Relaxed surfaces of Gd2Ni2In (Cmmm)

Miller indices refer to the conventional cell with roughly a = 3.9 Å, b = 14.2 Å, c = 3.8 Å. A slab's termination, or an adsorbate's site, needn't be the most stable one. Unless it was free, the lattice is the bulk crystal's, which may come from another functional.

A (001) slab (8 Gd, 4 In and 8 Ni atoms), relaxed in RPBE with the first 10 atoms held:
20
Lattice="3.9858 0 0 0 14.526 0 0 0 21.0551" pbc="T T F"
Gd 0 2.009 9.582
Gd 1.993 5.254 9.582
Gd 1.993 9.272 9.582
Gd 0 12.517 9.582
In 1.993 0 11.473
Ni 1.993 2.901 11.473
Ni 0 4.362 11.473
In 0 7.263 11.473
Ni 0 10.164 11.473
Ni 1.993 11.625 11.473
In 1.993 0 7.735
In 0 7.263 7.735
Ni 1.993 2.869 7.824
Ni 0 4.394 7.824
Ni 0 10.132 7.824
Ni 1.993 11.657 7.824
Gd 0 2.004 13.168
Gd 1.993 5.259 13.168
Gd 1.993 9.267 13.168
Gd 0 12.522 13.168

A (001) slab (8 Gd, 4 In and 8 Ni atoms), relaxed in RPBE with the first 10 atoms held:
20
Lattice="3.9858 0 0 0 14.526 0 0 0 21.0551" pbc="T T F"
In 1.993 0 6.485
In 0 7.263 6.485
Ni 1.993 2.869 6.574
Ni 0 4.394 6.574
Ni 0 10.132 6.574
Ni 1.993 11.657 6.574
Gd 0 2.009 8.332
Gd 1.993 5.254 8.332
Gd 1.993 9.272 8.332
Gd 0 12.517 8.332
In 1.993 0 10.227
In 0 7.263 10.227
Ni 1.993 2.861 10.4
Ni 0 4.402 10.4
Ni 0 10.124 10.4
Ni 1.993 11.665 10.4
Gd 0 1.976 12.01
Gd 1.993 5.287 12.01
Gd 1.993 9.239 12.01
Gd 0 12.55 12.01

A (001) slab (8 Gd, 4 In and 8 Ni atoms), relaxed in RPBE with the first 10 atoms held:
20
Lattice="3.9858 0 0 0 14.526 0 0 0 21.0551" pbc="T T F"
Gd 0 2.004 6.637
Gd 1.993 5.259 6.637
Gd 1.993 9.267 6.637
Gd 0 12.522 6.637
In 1.993 0 8.332
Ni 1.993 2.901 8.332
Ni 0 4.362 8.332
In 0 7.263 8.332
Ni 0 10.164 8.332
Ni 1.993 11.625 8.332
Gd 0 2.071 10.348
Gd 1.993 5.192 10.348
Gd 1.993 9.334 10.348
Gd 0 12.455 10.348
In 1.993 0 12.124
Ni 1.993 2.855 12.119
Ni 0 4.408 12.119
In 0 7.263 12.124
Ni 0 10.118 12.119
Ni 1.993 11.671 12.119

A (001) slab with CH3 added as an adsorbate (1 C, 16 Gd, 3 H, 8 In and 16 Ni atoms), relaxed in RPBE with the first 20 atoms held:
44
Lattice="7.9716 0 0 0 14.526 0 0 0 21.0551" pbc="T T F"
In 1.993 0 6.485
In 5.979 0 6.485
In 0 7.263 6.485
In 3.986 7.263 6.485
Ni 1.993 2.869 6.574
Ni 5.979 2.869 6.574
Ni 0 4.394 6.574
Ni 3.986 4.394 6.574
Ni 0 10.132 6.574
Ni 3.986 10.132 6.574
Ni 1.993 11.657 6.574
Ni 5.979 11.657 6.574
Gd 0 2.009 8.332
Gd 3.986 2.009 8.332
Gd 1.993 5.254 8.332
Gd 5.979 5.254 8.332
Gd 1.993 9.272 8.332
Gd 5.979 9.272 8.332
Gd 0 12.517 8.332
Gd 3.986 12.517 8.332
In 3.951 7.25 10.249
In 0.034 7.25 10.25
In 1.993 14.523 10.235
In 5.979 0.035 10.278
Ni 1.993 2.85 10.253
Ni 5.979 2.879 10.423
Ni 0 4.399 10.391
Ni 3.985 4.399 10.392
Ni 3.987 10.123 10.403
Ni 7.97 10.122 10.403
Ni 1.993 11.659 10.396
Ni 5.979 11.675 10.405
Gd 0.104 2.031 12.036
Gd 3.882 2.03 12.035
Gd 5.978 5.291 11.985
Gd 1.993 9.245 12.016
Gd 5.978 9.242 12.005
Gd 0.007 12.55 12.008
Gd 3.979 12.55 12.008
Gd 1.993 5.138 12.073
C 1.987 3.117 13.973
H 2.815 2.551 14.455
H 1.091 2.667 14.457
H 2.053 4.103 14.487

A (001) slab with CH3 added as an adsorbate (1 C, 16 Gd, 3 H, 8 In and 16 Ni atoms, net moment 0.6 μB), relaxed in RPBE with the first 20 atoms held:
44
Lattice="7.9716 0 0 0 14.526 0 0 0 21.0551" pbc="T T F"
In 1.993 0 6.485
In 5.979 0 6.485
In 0 7.263 6.485
In 3.986 7.263 6.485
Ni 1.993 2.869 6.574
Ni 5.979 2.869 6.574
Ni 0 4.394 6.574
Ni 3.986 4.394 6.574
Ni 0 10.132 6.574
Ni 3.986 10.132 6.574
Ni 1.993 11.657 6.574
Ni 5.979 11.657 6.574
Gd 0 2.009 8.332
Gd 3.986 2.009 8.332
Gd 1.993 5.254 8.332
Gd 5.979 5.254 8.332
Gd 1.993 9.272 8.332
Gd 5.979 9.272 8.332
Gd 0 12.517 8.332
Gd 3.986 12.517 8.332
In 1.985 0 10.189
In 5.985 0 10.19
In 0 7.264 10.247
In 3.986 7.265 10.252
Ni 2.017 2.85 10.416
Ni 5.954 2.852 10.414
Ni 0 4.386 10.391
Ni 3.985 4.378 10.408
Ni 0 10.14 10.391
Ni 3.986 10.149 10.409
Ni 2.016 11.673 10.413
Ni 5.955 11.672 10.411
Gd 7.97 2.008 11.962
Gd 2.002 5.263 12.01
Gd 5.969 5.263 12.01
Gd 2.002 9.265 12.01
Gd 5.969 9.265 12.01
Gd 7.97 12.521 11.959
Gd 3.985 1.829 12.115
Gd 3.986 12.698 12.125
C 3.97 14.459 14.021
H 3.081 13.892 14.384
H 4.86 13.901 14.395
H 3.962 0.846 14.655
